Relaxed surfaces of TiBiLa (P4/nmm)

Miller indices refer to the conventional cell with roughly a = 4.5 Å, c = 8.1 Å. A slab's termination, or an adsorbate's site, needn't be the most stable one. Unless it was free, the lattice is the bulk crystal's, which may come from another functional.

A (001) slab (4 Bi, 4 La and 4 Ti atoms, net moment 5.5 μB), relaxed in r2SCAN:
12
Lattice="4.3943 0 0 0 4.3943 0 0 0 30.3937" pbc="T T F"
La 3.296 3.296 8
Bi 1.099 1.099 8.904
Ti 3.296 1.099 10.896
Ti 1.099 3.296 10.896
Bi 3.296 3.296 12.882
La 1.099 1.099 13.96
La 3.296 3.296 16.433
Bi 1.099 1.099 17.511
Ti 3.296 1.099 19.498
Ti 1.099 3.296 19.498
Bi 3.296 3.296 21.49
La 1.099 1.099 22.394
